Relaxed surfaces of SrPd4Te2 (P42/mnm)

Miller indices refer to the conventional cell with roughly a = 8.2 Å, c = 4.4 Å. A slab's termination, or an adsorbate's site, needn't be the most stable one. Unless it was free, the lattice is the bulk crystal's, which may come from another functional.

A (211) slab (24 Pd, 6 Sr and 12 Te atoms), relaxed in RPBE with the first 14 atoms held:
42
Lattice="9.367 0 0 -4.2062 11.3644 0 0 0 23.0277" pbc="T T F"
Pd 4.128 2.606 10.537
Pd 1.272 11.28 10.616
Te 2.509 4.81 10.72
Te 7.193 4.454 11.058
Pd 0.16 6.141 11.189
Pd -0.593 9.053 11.344
Sr 0.477 2.383 11.514
Sr 3.058 8.066 11.514
Pd 6.708 7.078 11.684
Pd -3.411 9.99 11.839
Te 3.129 0.313 11.97
Te 3.606 11.321 12.307
Pd 4.843 4.851 12.412
Pd 6.194 2.161 12.491
Te 4.549 2.298 7.832
Te -0.335 1.967 7.917
Pd 6.065 0.052 7.95
Pd 3.282 8.71 8.528
Pd 2.034 3.211 8.594
Sr 5.104 5.489 8.705
Sr -1.731 11.303 8.704
Pd 1.522 6.439 8.768
Te 0.722 9.037 8.813
Pd -0.497 4.431 9.011
Pd -1.379 7.228 9.159
Te 5.77 8.75 9.389
Pd 6.866 2.248 9.556
Pd 4.294 11.204 9.626
Pd 1.822 4.927 13.402
Pd 3.455 2.518 13.472
Te 0.346 7.381 13.639
Pd -1.872 8.903 13.869
Pd 1.452 0.336 14.017
Te 5.394 7.094 14.215
Sr -1.521 4.828 14.324
Pd 4.594 9.692 14.26
Sr 1.011 10.643 14.323
Pd 8.287 1.556 14.434
Pd 2.834 7.421 14.5
Te 1.29 2.799 15.11
Pd 4.257 4.715 15.078
Te 5.773 2.469 15.195

A (211) slab (24 Pd, 6 Sr and 12 Te atoms), relaxed in RPBE with the first 24 atoms held:
42
Lattice="9.367 0 0 -4.2062 11.3644 0 0 0 23.0277" pbc="T T F"
Te 4.549 2.298 6.582
Pd 6.065 0.052 6.7
Te -0.335 1.967 6.667
Pd 2.034 3.211 7.344
Pd 3.282 8.71 7.278
Sr 5.104 5.489 7.455
Pd 1.522 6.439 7.518
Sr -1.731 11.303 7.454
Te 0.722 9.037 7.563
Pd -0.497 4.431 7.761
Pd -1.379 7.228 7.909
Te 5.77 8.75 8.139
Pd 6.866 2.248 8.306
Pd 4.294 11.204 8.376
Pd 4.128 2.606 9.287
Pd 1.272 11.28 9.366
Te 2.509 4.81 9.47
Te 7.193 4.454 9.808
Pd 0.16 6.141 9.939
Pd -0.593 9.053 10.094
Sr 0.477 2.383 10.264
Sr 3.058 8.066 10.264
Pd 6.708 7.078 10.434
Pd -3.411 9.99 10.589
Te 3.192 0.271 10.76
Pd 4.814 4.917 10.987
Te 3.562 11.336 11.022
Pd 6.102 2.168 11.265
Pd 3.407 2.554 12.198
Pd 1.794 4.93 12.161
Te 0.359 7.383 12.397
Pd -1.835 8.953 12.621
Pd 1.426 0.364 12.742
Te 5.431 7.181 12.948
Pd 4.567 9.747 12.999
Pd 8.244 1.577 13.146
Sr -1.54 4.85 13.067
Sr 1.07 10.631 13.132
Pd 2.859 7.419 13.223
Pd 4.328 4.792 13.704
Te 5.735 2.504 13.945
Te 1.241 2.8 13.855

A (211) slab with H added as an adsorbate (1 H, 24 Pd, 6 Sr and 12 Te atoms), relaxed in RPBE with the first 24 atoms held:
43
Lattice="9.367 0 0 -4.2062 11.3644 0 0 0 23.0277" pbc="T T F"
Te 4.549 2.298 6.582
Pd 6.065 0.052 6.7
Te -0.335 1.967 6.667
Pd 2.034 3.211 7.344
Pd 3.282 8.71 7.278
Sr 5.104 5.489 7.455
Pd 1.522 6.439 7.518
Sr -1.731 11.303 7.454
Te 0.722 9.037 7.563
Pd -0.497 4.431 7.761
Pd -1.379 7.228 7.909
Te 5.77 8.75 8.139
Pd 6.866 2.248 8.306
Pd 4.294 11.204 8.376
Pd 4.128 2.606 9.287
Pd 1.272 11.28 9.366
Te 2.509 4.81 9.47
Te 7.193 4.454 9.808
Pd 0.16 6.141 9.939
Pd -0.593 9.053 10.094
Sr 0.477 2.383 10.264
Sr 3.058 8.066 10.264
Pd 6.708 7.078 10.434
Pd -3.411 9.99 10.589
Te 3.198 0.275 10.754
Pd 4.809 4.943 10.997
Te 3.572 11.341 11.003
Pd 6.11 2.166 11.277
Pd 3.42 2.564 12.178
Pd 1.882 5.004 12.16
Te 0.342 7.361 12.411
Pd -1.859 8.919 12.61
Pd 1.451 0.358 12.736
Te 5.43 7.111 12.915
Pd 4.605 9.733 13.047
Sr -1.509 4.792 13.079
Sr 1.055 10.623 13.116
Pd 8.275 1.552 13.151
Pd 2.861 7.452 13.316
Pd 4.373 4.735 13.722
Te 1.268 2.814 13.834
H 3.162 9.115 13.812
Te 5.776 2.442 13.977

A (211) slab with H added as an adsorbate (1 H, 24 Pd, 6 Sr and 12 Te atoms), relaxed in RPBE with the first 24 atoms held:
43
Lattice="9.367 0 0 -4.2062 11.3644 0 0 0 23.0277" pbc="T T F"
Te 4.549 2.298 6.582
Pd 6.065 0.052 6.7
Te -0.335 1.967 6.667
Pd 2.034 3.211 7.344
Pd 3.282 8.71 7.278
Sr 5.104 5.489 7.455
Pd 1.522 6.439 7.518
Sr -1.731 11.303 7.454
Te 0.722 9.037 7.563
Pd -0.497 4.431 7.761
Pd -1.379 7.228 7.909
Te 5.77 8.75 8.139
Pd 6.866 2.248 8.306
Pd 4.294 11.204 8.376
Pd 4.128 2.606 9.287
Pd 1.272 11.28 9.366
Te 2.509 4.81 9.47
Te 7.193 4.454 9.808
Pd 0.16 6.141 9.939
Pd -0.593 9.053 10.094
Sr 0.477 2.383 10.264
Sr 3.058 8.066 10.264
Pd 6.708 7.078 10.434
Pd -3.411 9.99 10.589
Te 3.206 0.283 10.739
Pd 4.815 4.908 11.02
Te 3.548 11.321 11.038
Pd 6.1 2.154 11.289
Pd 3.373 2.566 12.135
Pd 1.8 5.01 12.148
Te 0.298 7.399 12.383
Pd -1.906 8.914 12.692
Pd 1.509 0.39 12.837
Te 5.309 7.045 12.92
Pd 8.289 1.589 13.133
Sr -1.563 4.84 13.077
Pd 4.649 9.716 13.061
Sr 1.022 10.639 13.139
Pd 2.781 7.554 13.221
H -2.991 10.111 13.519
Pd 4.245 4.673 13.747
Te 1.276 2.879 13.844
Te 5.776 2.465 13.973

A (211) slab with H added as an adsorbate (1 H, 24 Pd, 6 Sr and 12 Te atoms), relaxed in RPBE with the first 24 atoms held:
43
Lattice="9.367 0 0 -4.2062 11.3644 0 0 0 23.0277" pbc="T T F"
Te 4.549 2.298 6.582
Pd 6.065 0.052 6.7
Te -0.335 1.967 6.667
Pd 2.034 3.211 7.344
Pd 3.282 8.71 7.278
Sr 5.104 5.489 7.455
Pd 1.522 6.439 7.518
Sr -1.731 11.303 7.454
Te 0.722 9.037 7.563
Pd -0.497 4.431 7.761
Pd -1.379 7.228 7.909
Te 5.77 8.75 8.139
Pd 6.866 2.248 8.306
Pd 4.294 11.204 8.376
Pd 4.128 2.606 9.287
Pd 1.272 11.28 9.366
Te 2.509 4.81 9.47
Te 7.193 4.454 9.808
Pd 0.16 6.141 9.939
Pd -0.593 9.053 10.094
Sr 0.477 2.383 10.264
Sr 3.058 8.066 10.264
Pd 6.708 7.078 10.434
Pd -3.411 9.99 10.589
Te 3.191 0.272 10.76
Pd 4.822 4.904 11.008
Te 3.53 11.324 10.972
Pd 6.145 2.174 11.304
Pd 1.83 4.996 12.129
Pd 3.413 2.541 12.196
Te 0.338 7.382 12.401
Pd -1.858 8.923 12.619
Pd 1.484 0.395 12.818
Te 5.39 7.143 12.939
Sr -1.55 4.837 13.076
Pd 4.6 9.763 13.075
Sr 1.072 10.628 13.145
Pd 8.225 1.409 13.246
Pd 2.833 7.5 13.225
Pd 4.296 4.756 13.726
H 5.112 11.357 13.743
Te 1.274 2.916 13.816
Te 5.761 2.485 13.987

A (221) slab (48 Pd, 12 Sr and 24 Te atoms), relaxed in RPBE with the first 30 atoms held:
84
Lattice="12.1178 0 0 0.8877 20.4504 0 0 0 22.7119" pbc="T T F"
Sr 3.251 1.785 10.137
Sr 9.754 12.011 10.137
Te 4.932 9.363 10.427
Te 11.435 19.588 10.427
Pd 11.735 1.498 11.155
Pd 7.561 9.098 11.155
Pd 6.119 11.723 11.155
Pd 1.946 19.323 11.155
Pd 8.743 1.2 11.323
Pd 5.704 6.733 11.323
Pd 3.128 11.425 11.323
Pd 12.207 16.959 11.323
Te 6.114 0.426 11.356
Pd 1.011 4.156 11.389
Te 3.64 4.931 11.356
Sr 2.07 7.791 11.356
Pd 10.553 8.848 11.389
Te 0.499 10.651 11.356
Pd 7.514 14.382 11.389
Te 10.143 15.156 11.356
Sr 8.572 18.016 11.356
Pd 4.938 19.073 11.389
Pd 10.137 3.858 11.557
Pd 8.696 6.484 11.557
Pd 4.522 14.084 11.557
Pd 3.081 16.709 11.557
Te 11.325 6.219 12.285
Te 5.71 16.444 12.285
Sr 6.503 3.571 12.575
Sr 0.888 13.796 12.575
Te 8.485 17.957 7.645
Te 1.954 7.737 7.651
Sr 12.959 20.416 7.852
Te 0.475 3.143 8.77
Te 3.826 19.164 8.775
Sr 11.097 6.078 8.947
Te 9.387 8.899 8.901
Te 6.949 13.396 8.902
Sr 5.483 16.332 8.94
Pd 10.856 17.523 8.892
Pd 9.398 20.195 8.88
Pd 2.214 5.351 9.02
Pd 4.267 7.278 8.971
Pd 2.801 9.935 8.979
Pd 6.635 19.474 9.033
Pd 9.992 2.355 9.106
Pd 7.376 7.076 9.128
Pd 12.195 9.158 9.054
Pd 4.342 12.641 9.13
Pd 8.707 15.618 9.063
Pd 1.743 17.417 9.106
Pd 6.935 2.122 9.397
Pd 5.516 4.681 9.437
Pd 12.049 14.938 9.424
Te 8.175 4.477 9.525
Pd 1.307 12.392 9.463
Te 2.581 14.73 9.503
Te 1.558 0.852 13.209
Pd 2.832 3.19 13.249
Te 8.082 11.105 13.187
Pd 4.208 0.643 13.288
Pd 10.741 10.901 13.275
Pd 9.322 13.459 13.314
Pd 11.915 2.94 13.582
Pd 8.881 8.505 13.584
Pd 6.265 13.227 13.606
Pd 3.284 18.615 13.606
Pd 8.438 20.414 13.649
Pd 1.338 5.647 13.733
Pd 4.062 6.423 13.657
Pd 11.989 8.303 13.741
Pd 1.925 10.231 13.692
Pd 10.509 16.558 13.679
Te 9.308 2.185 13.81
Te 6.87 6.683 13.811
Sr 5.159 9.504 13.765
Pd 7.746 15.837 13.832
Pd 6.288 18.508 13.82
Sr 11.662 19.7 13.772
Te 3.664 12.439 13.942
Te 1.2 16.868 13.937
Sr 4.185 15.615 14.86
Te 2.185 7.844 15.061
Te 8.66 18.075 15.067

A (221) slab (48 Pd, 12 Sr and 24 Te atoms), relaxed in RPBE with the first 53 atoms held:
84
Lattice="12.1178 0 0 0.8877 20.4504 0 0 0 22.7119" pbc="T T F"
Te 1.954 7.737 6.401
Te 8.485 17.957 6.395
Sr 12.959 20.416 6.602
Te 0.475 3.143 7.52
Te 3.826 19.164 7.525
Pd 10.856 17.523 7.642
Pd 9.398 20.195 7.63
Sr 11.097 6.078 7.697
Pd 4.267 7.278 7.721
Te 9.387 8.899 7.651
Pd 2.801 9.935 7.729
Te 6.949 13.396 7.652
Sr 5.483 16.332 7.69
Pd 2.214 5.351 7.77
Pd 12.195 9.158 7.804
Pd 8.707 15.618 7.813
Pd 6.635 19.474 7.783
Pd 9.992 2.355 7.856
Pd 7.376 7.076 7.878
Pd 4.342 12.641 7.88
Pd 1.743 17.417 7.856
Pd 6.935 2.122 8.147
Pd 5.516 4.681 8.187
Pd 1.307 12.392 8.213
Pd 12.049 14.938 8.174
Te 8.175 4.477 8.275
Te 2.581 14.73 8.253
Sr 3.251 1.785 8.887
Sr 9.754 12.011 8.887
Te 4.932 9.363 9.177
Te 11.435 19.588 9.177
Pd 11.735 1.498 9.905
Pd 7.561 9.098 9.905
Pd 6.119 11.723 9.905
Pd 1.946 19.323 9.905
Te 6.114 0.426 10.106
Pd 8.743 1.2 10.073
Pd 1.011 4.156 10.139
Te 3.64 4.931 10.106
Pd 5.704 6.733 10.073
Sr 2.07 7.791 10.106
Pd 10.553 8.848 10.139
Te 0.499 10.651 10.106
Pd 3.128 11.425 10.073
Pd 7.514 14.382 10.139
Te 10.143 15.156 10.106
Pd 12.207 16.959 10.073
Sr 8.572 18.016 10.106
Pd 4.938 19.073 10.139
Pd 10.137 3.858 10.307
Pd 8.696 6.484 10.307
Pd 4.522 14.084 10.307
Pd 3.081 16.709 10.307
Te 5.695 16.435 10.939
Sr 0.966 13.843 11.215
Sr 6.638 3.644 11.281
Te 11.136 6.111 11.321
Te 8.082 11.091 11.934
Pd 4.195 0.632 12.037
Te 1.544 0.861 11.958
Pd 2.83 3.191 12.002
Pd 10.74 10.897 12.029
Pd 9.303 13.454 12.065
Pd 11.899 2.965 12.33
Pd 8.895 8.485 12.332
Pd 4.046 6.431 12.399
Pd 1.916 10.229 12.441
Pd 6.26 13.216 12.35
Pd 10.488 16.553 12.429
Pd 3.269 18.617 12.35
Pd 8.424 20.385 12.391
Pd 1.34 5.654 12.48
Pd 11.995 8.303 12.488
Sr 5.145 9.521 12.517
Pd 6.264 18.474 12.544
Sr 11.662 19.677 12.525
Te 9.314 2.143 12.58
Te 6.845 6.714 12.578
Pd 7.707 15.835 12.554
Te 3.657 12.447 12.693
Te 1.197 16.859 12.691
Sr 4.234 15.645 13.581
Te 2.191 7.854 13.812
Te 8.628 18.053 13.813

A (221) slab with H added as an adsorbate (1 H, 48 Pd, 12 Sr and 24 Te atoms), relaxed in RPBE with the first 53 atoms held:
85
Lattice="12.1178 0 0 0.8877 20.4504 0 0 0 22.7119" pbc="T T F"
Te 1.954 7.737 6.401
Te 8.485 17.957 6.395
Sr 12.959 20.416 6.602
Te 0.475 3.143 7.52
Te 3.826 19.164 7.525
Pd 10.856 17.523 7.642
Pd 9.398 20.195 7.63
Sr 11.097 6.078 7.697
Pd 4.267 7.278 7.721
Te 9.387 8.899 7.651
Pd 2.801 9.935 7.729
Te 6.949 13.396 7.652
Sr 5.483 16.332 7.69
Pd 2.214 5.351 7.77
Pd 12.195 9.158 7.804
Pd 8.707 15.618 7.813
Pd 6.635 19.474 7.783
Pd 9.992 2.355 7.856
Pd 7.376 7.076 7.878
Pd 4.342 12.641 7.88
Pd 1.743 17.417 7.856
Pd 6.935 2.122 8.147
Pd 5.516 4.681 8.187
Pd 1.307 12.392 8.213
Pd 12.049 14.938 8.174
Te 8.175 4.477 8.275
Te 2.581 14.73 8.253
Sr 3.251 1.785 8.887
Sr 9.754 12.011 8.887
Te 4.932 9.363 9.177
Te 11.435 19.588 9.177
Pd 11.735 1.498 9.905
Pd 7.561 9.098 9.905
Pd 6.119 11.723 9.905
Pd 1.946 19.323 9.905
Te 6.114 0.426 10.106
Pd 8.743 1.2 10.073
Pd 1.011 4.156 10.139
Te 3.64 4.931 10.106
Pd 5.704 6.733 10.073
Sr 2.07 7.791 10.106
Pd 10.553 8.848 10.139
Te 0.499 10.651 10.106
Pd 3.128 11.425 10.073
Pd 7.514 14.382 10.139
Te 10.143 15.156 10.106
Pd 12.207 16.959 10.073
Sr 8.572 18.016 10.106
Pd 4.938 19.073 10.139
Pd 10.137 3.858 10.307
Pd 8.696 6.484 10.307
Pd 4.522 14.084 10.307
Pd 3.081 16.709 10.307
Te 5.689 16.433 10.944
Sr 0.932 13.825 11.249
Sr 6.634 3.642 11.282
Te 11.132 6.116 11.32
Te 8.061 11.071 11.931
Pd 4.197 0.634 12.036
Te 1.546 0.86 11.958
Pd 2.833 3.191 12.002
Pd 10.751 10.92 12.071
Pd 9.317 13.454 12.112
Pd 11.901 2.965 12.331
Pd 8.888 8.475 12.321
Pd 6.257 13.205 12.338
Pd 4.041 6.431 12.4
Pd 1.913 10.224 12.44
Pd 10.484 16.563 12.428
Pd 3.27 18.619 12.352
Pd 8.426 20.384 12.391
Pd 1.332 5.652 12.486
Pd 11.981 8.302 12.497
Sr 5.127 9.512 12.528
Pd 6.264 18.474 12.545
Sr 11.664 19.682 12.528
Te 9.315 2.15 12.579
Te 6.834 6.706 12.59
H 10.782 12.6 12.551
Pd 7.703 15.832 12.553
Te 3.65 12.446 12.701
Te 1.198 16.86 12.686
Sr 4.226 15.639 13.585
Te 2.184 7.852 13.817
Te 8.628 18.053 13.817

A (221) slab with H added as an adsorbate (1 H, 48 Pd, 12 Sr and 24 Te atoms), relaxed in RPBE with the first 53 atoms held:
85
Lattice="12.1178 0 0 0.8877 20.4504 0 0 0 22.7119" pbc="T T F"
Te 1.954 7.737 6.401
Te 8.485 17.957 6.395
Sr 12.959 20.416 6.602
Te 0.475 3.143 7.52
Te 3.826 19.164 7.525
Pd 10.856 17.523 7.642
Pd 9.398 20.195 7.63
Sr 11.097 6.078 7.697
Pd 4.267 7.278 7.721
Te 9.387 8.899 7.651
Pd 2.801 9.935 7.729
Te 6.949 13.396 7.652
Sr 5.483 16.332 7.69
Pd 2.214 5.351 7.77
Pd 12.195 9.158 7.804
Pd 8.707 15.618 7.813
Pd 6.635 19.474 7.783
Pd 9.992 2.355 7.856
Pd 7.376 7.076 7.878
Pd 4.342 12.641 7.88
Pd 1.743 17.417 7.856
Pd 6.935 2.122 8.147
Pd 5.516 4.681 8.187
Pd 1.307 12.392 8.213
Pd 12.049 14.938 8.174
Te 8.175 4.477 8.275
Te 2.581 14.73 8.253
Sr 3.251 1.785 8.887
Sr 9.754 12.011 8.887
Te 4.932 9.363 9.177
Te 11.435 19.588 9.177
Pd 11.735 1.498 9.905
Pd 7.561 9.098 9.905
Pd 6.119 11.723 9.905
Pd 1.946 19.323 9.905
Te 6.114 0.426 10.106
Pd 8.743 1.2 10.073
Pd 1.011 4.156 10.139
Te 3.64 4.931 10.106
Pd 5.704 6.733 10.073
Sr 2.07 7.791 10.106
Pd 10.553 8.848 10.139
Te 0.499 10.651 10.106
Pd 3.128 11.425 10.073
Pd 7.514 14.382 10.139
Te 10.143 15.156 10.106
Pd 12.207 16.959 10.073
Sr 8.572 18.016 10.106
Pd 4.938 19.073 10.139
Pd 10.137 3.858 10.307
Pd 8.696 6.484 10.307
Pd 4.522 14.084 10.307
Pd 3.081 16.709 10.307
Te 5.676 16.45 10.933
Sr 0.961 13.849 11.209
Sr 6.626 3.635 11.283
Te 11.132 6.118 11.324
Te 8.088 11.012 11.897
Te 1.559 0.861 11.954
Pd 2.839 3.191 12
Pd 10.736 10.948 11.989
Pd 4.212 0.624 12.051
Pd 9.22 13.446 12.157
Pd 11.909 2.962 12.331
Pd 8.919 8.437 12.338
Pd 4.041 6.432 12.399
Pd 1.936 10.225 12.436
Pd 6.279 13.236 12.423
Pd 10.485 16.632 12.411
Pd 3.278 18.619 12.353
Pd 8.414 20.432 12.393
Pd 1.334 5.658 12.481
Pd 11.994 8.317 12.486
Sr 5.147 9.515 12.519
Pd 6.298 18.478 12.53
Sr 11.675 19.702 12.525
Te 9.317 2.165 12.579
Te 6.835 6.698 12.585
Te 3.666 12.459 12.662
Pd 7.676 15.862 12.663
Te 1.203 16.869 12.682
H 7.736 14.092 13.074
Sr 4.256 15.658 13.591
Te 2.19 7.857 13.817
Te 8.646 18.115 13.822

A (211) slab (32 Pd, 8 Sr and 16 Te atoms), relaxed in r2SCAN:
56
Lattice="9.2073 0 0 -4.1429 11.1727 0 0 0 25.6862" pbc="T T F"
Te 4.525 2.202 7.826
Te -0.281 1.926 7.871
Pd 1.752 11.085 8.13
Sr 4.84 5.421 8.546
Pd 3.161 8.527 8.517
Pd 2.032 3.128 8.628
Te 0.604 8.73 8.701
Sr -1.707 11.081 8.656
Pd 1.448 6.241 8.844
Pd -0.464 4.297 9.041
Pd -1.41 6.98 9.2
Te 5.624 8.591 9.315
Pd 6.789 2.168 9.531
Pd 4.232 11.022 9.579
Pd 4.122 2.59 10.467
Te 2.485 4.724 10.742
Pd 1.233 11.124 10.762
Te 6.92 4.492 10.919
Pd -0.506 8.874 11.214
Pd 0.053 5.931 11.339
Sr 0.41 2.372 11.414
Sr 2.884 7.992 11.413
Pd 6.479 7.052 11.6
Pd -3.377 9.786 11.749
Te 3.033 0.267 11.895
Te 3.531 11.113 12.194
Pd 6.123 2.222 12.367
Pd 4.713 4.817 12.401
Pd 3.345 2.533 13.286
Pd 1.935 5.128 13.319
Te 0.383 7.41 13.492
Te 5.024 7.083 13.792
Pd -1.916 8.736 13.937
Pd 1.578 0.298 14.086
Pd 8.004 1.419 14.348
Sr -1.56 4.977 14.272
Sr 1.031 10.53 14.273
Pd 4.421 9.648 14.472
Te 1.137 2.857 14.767
Te 5.572 2.626 14.944
Pd 2.681 7.398 14.924
Pd 3.935 4.76 15.22
Pd -0.318 7.501 16.107
Pd 1.268 5.181 16.155
Te -1.709 9.931 16.371
Pd 0.26 0.37 16.486
Pd -0.686 3.053 16.646
Pd 6.609 1.109 16.843
Sr 5.622 7.441 17.03
Te 3.311 9.793 16.985
Sr 3.218 1.929 17.14
Pd 6.025 4.222 17.058
Pd 0.753 9.995 17.169
Pd 2.163 7.437 17.556
Te -0.869 5.424 17.815
Te 3.532 5.148 17.861

A (211) slab with O added as an adsorbate (1 O, 32 Pd, 8 Sr and 16 Te atoms), relaxed in r2SCAN with the first 28 atoms held:
57
Lattice="9.2073 0 0 -4.1429 11.1727 0 0 0 25.6862" pbc="T T F"
Te -0.281 1.926 6.621
Te 4.525 2.202 6.576
Pd 1.752 11.085 6.88
Sr 4.84 5.421 7.296
Pd 3.161 8.527 7.267
Pd 2.032 3.128 7.378
Sr -1.707 11.081 7.406
Te 0.604 8.73 7.451
Pd 1.448 6.241 7.594
Pd -0.464 4.297 7.791
Pd -1.41 6.98 7.95
Te 5.624 8.591 8.065
Pd 6.789 2.168 8.281
Pd 4.232 11.022 8.329
Pd 4.122 2.59 9.217
Te 2.485 4.724 9.492
Pd 1.233 11.124 9.512
Te 6.92 4.492 9.669
Pd -0.506 8.874 9.964
Pd 0.053 5.931 10.089
Sr 0.41 2.372 10.164
Sr 2.884 7.992 10.163
Pd 6.479 7.052 10.35
Pd -3.377 9.786 10.499
Te 3.033 0.267 10.645
Te 3.531 11.113 10.944
Pd 6.123 2.222 11.117
Pd 4.713 4.817 11.151
Pd 3.33 2.543 12.03
Pd 1.959 5.167 12.075
Te 0.378 7.419 12.219
Te 5.033 7.049 12.566
Pd -1.927 8.735 12.681
Pd 1.554 0.322 12.821
Sr -1.547 4.969 13.034
Pd 4.445 9.627 13.09
Sr 0.988 10.54 13.065
Pd 7.928 1.369 13.174
Te 1.117 2.871 13.505
Te 5.562 2.607 13.688
Pd 2.683 7.444 13.704
Pd 3.945 4.764 13.986
Pd -0.195 7.672 14.829
Pd 1.278 5.177 14.883
Te -1.671 9.947 15.107
Pd 0.187 0.267 15.224
Pd -0.647 3.019 15.415
Te 3.282 9.629 15.527
Pd 6.669 1.089 15.754
Pd 6.053 4.205 15.786
Sr 5.731 7.416 15.806
Sr 3.122 1.969 16.084
Pd 0.806 10.112 16.165
Pd 2.089 7.421 16.357
Te -0.83 5.454 16.516
Te 3.572 5.203 16.614
O 4.953 0.878 16.82

A (211) slab with O added as an adsorbate (1 O, 32 Pd, 8 Sr and 16 Te atoms), relaxed in r2SCAN with the first 28 atoms held:
57
Lattice="9.2073 0 0 -4.1429 11.1727 0 0 0 25.6862" pbc="T T F"
Te -0.281 1.926 6.621
Te 4.525 2.202 6.576
Pd 1.752 11.085 6.88
Sr 4.84 5.421 7.296
Pd 3.161 8.527 7.267
Pd 2.032 3.128 7.378
Sr -1.707 11.081 7.406
Te 0.604 8.73 7.451
Pd 1.448 6.241 7.594
Pd -0.464 4.297 7.791
Pd -1.41 6.98 7.95
Te 5.624 8.591 8.065
Pd 6.789 2.168 8.281
Pd 4.232 11.022 8.329
Pd 4.122 2.59 9.217
Te 2.485 4.724 9.492
Pd 1.233 11.124 9.512
Te 6.92 4.492 9.669
Pd -0.506 8.874 9.964
Pd 0.053 5.931 10.089
Sr 0.41 2.372 10.164
Sr 2.884 7.992 10.163
Pd 6.479 7.052 10.35
Pd -3.377 9.786 10.499
Te 3.033 0.267 10.645
Te 3.531 11.113 10.944
Pd 6.123 2.222 11.117
Pd 4.713 4.817 11.151
Pd 3.361 2.535 12.049
Pd 2 5.215 12.151
Te 0.408 7.441 12.164
Te 5.004 7.06 12.566
Pd -1.884 8.783 12.653
Pd 1.581 0.348 12.891
Sr 1.002 10.558 13.026
Pd 8.016 1.399 13.097
Pd 4.459 9.645 13.108
Sr -1.543 5.136 13.269
Te 1.111 2.933 13.416
Te 5.617 2.66 13.67
Pd 2.675 7.494 13.764
Pd 4.017 4.802 14.084
Pd 0.029 7.807 14.695
Pd 1.378 4.971 15.12
Te -1.802 9.914 15.123
Pd 0.112 0.169 15.242
Pd -0.606 2.872 15.406
O -1.654 6.273 15.445
Pd 6.599 1.058 15.578
Te 3.092 9.629 15.665
Sr 3.135 1.91 15.827
Sr 5.537 7.399 15.837
Pd 5.998 3.863 16.02
Pd 0.609 10.192 15.99
Pd 2.154 7.195 16.42
Te -0.763 5.032 16.708
Te 3.657 4.989 16.828

A (211) slab with CO added as an adsorbate (1 C, 1 O, 32 Pd, 8 Sr and 16 Te atoms), relaxed in r2SCAN with the first 28 atoms held:
58
Lattice="9.2073 0 0 -4.1429 11.1727 0 0 0 25.6862" pbc="T T F"
Te -0.281 1.926 6.621
Te 4.525 2.202 6.576
Pd 1.752 11.085 6.88
Sr 4.84 5.421 7.296
Pd 3.161 8.527 7.267
Pd 2.032 3.128 7.378
Sr -1.707 11.081 7.406
Te 0.604 8.73 7.451
Pd 1.448 6.241 7.594
Pd -0.464 4.297 7.791
Pd -1.41 6.98 7.95
Te 5.624 8.591 8.065
Pd 6.789 2.168 8.281
Pd 4.232 11.022 8.329
Pd 4.122 2.59 9.217
Te 2.485 4.724 9.492
Pd 1.233 11.124 9.512
Te 6.92 4.492 9.669
Pd -0.506 8.874 9.964
Pd 0.053 5.931 10.089
Sr 0.41 2.372 10.164
Sr 2.884 7.992 10.163
Pd 6.479 7.052 10.35
Pd -3.377 9.786 10.499
Te 3.033 0.267 10.645
Te 3.531 11.113 10.944
Pd 6.123 2.222 11.117
Pd 4.713 4.817 11.151
Pd 3.37 2.522 12.048
Pd 1.96 5.179 12.08
Te 0.389 7.433 12.215
Te 4.978 7.07 12.553
Pd -1.943 8.709 12.664
Pd 1.571 0.304 12.877
Sr -1.54 4.997 13.004
Sr 1.003 10.553 13.004
Pd 8.045 1.42 13.093
Pd 4.457 9.655 13.24
Te 1.145 2.897 13.458
Te 5.637 2.634 13.716
Pd 2.656 7.417 13.784
Pd 3.934 4.743 13.987
Pd -0.354 7.469 14.791
Pd 1.249 5.105 14.908
Te -1.79 9.909 15.066
Pd 0.159 0.294 15.39
Pd 6.535 0.923 15.515
Pd -0.682 2.914 15.706
Te 3.166 9.543 15.652
Pd 6.076 4.27 15.77
Sr 5.617 7.395 15.812
Sr 3.242 1.877 15.922
Pd 0.649 9.901 15.9
Pd 1.986 7.256 16.42
Te 3.552 5.091 16.625
Te -0.84 5.46 16.58
C 0.442 1.662 16.784
O 1.211 1.82 17.675

A (211) slab with CO added as an adsorbate (1 C, 1 O, 32 Pd, 8 Sr and 16 Te atoms), relaxed in r2SCAN with the first 28 atoms held:
58
Lattice="9.2073 0 0 -4.1429 11.1727 0 0 0 25.6862" pbc="T T F"
Te -0.281 1.926 6.621
Te 4.525 2.202 6.576
Pd 1.752 11.085 6.88
Sr 4.84 5.421 7.296
Pd 3.161 8.527 7.267
Pd 2.032 3.128 7.378
Sr -1.707 11.081 7.406
Te 0.604 8.73 7.451
Pd 1.448 6.241 7.594
Pd -0.464 4.297 7.791
Pd -1.41 6.98 7.95
Te 5.624 8.591 8.065
Pd 6.789 2.168 8.281
Pd 4.232 11.022 8.329
Pd 4.122 2.59 9.217
Te 2.485 4.724 9.492
Pd 1.233 11.124 9.512
Te 6.92 4.492 9.669
Pd -0.506 8.874 9.964
Pd 0.053 5.931 10.089
Sr 0.41 2.372 10.164
Sr 2.884 7.992 10.163
Pd 6.479 7.052 10.35
Pd -3.377 9.786 10.499
Te 3.033 0.267 10.645
Te 3.531 11.113 10.944
Pd 6.123 2.222 11.117
Pd 4.713 4.817 11.151
Pd 3.366 2.531 12.055
Pd 1.982 5.177 12.067
Te 0.374 7.42 12.217
Te 4.982 7.074 12.549
Pd -1.947 8.708 12.668
Pd 1.557 0.289 12.851
Sr -1.568 4.998 13.024
Sr 0.998 10.547 12.983
Pd 8.021 1.417 13.098
Pd 4.445 9.647 13.238
Te 1.124 2.88 13.46
Te 5.595 2.606 13.739
Pd 2.649 7.418 13.766
Pd 3.97 4.765 14.005
Pd 1.256 5.139 14.828
Pd -0.302 7.633 14.804
Te -1.81 9.955 15.094
Pd 0.194 0.368 15.347
Te 3.089 9.507 15.616
Pd 6.729 1.067 15.715
Pd -0.529 3.066 15.651
Pd 6.134 4.265 15.785
Sr 5.606 7.418 15.808
Sr 3.123 1.954 15.889
Pd 0.64 10.177 15.869
Pd 1.977 7.198 16.417
Te -0.777 5.573 16.545
Te 3.608 5.082 16.661
C 8.465 1.407 16.856
O 8.545 1.349 18.029
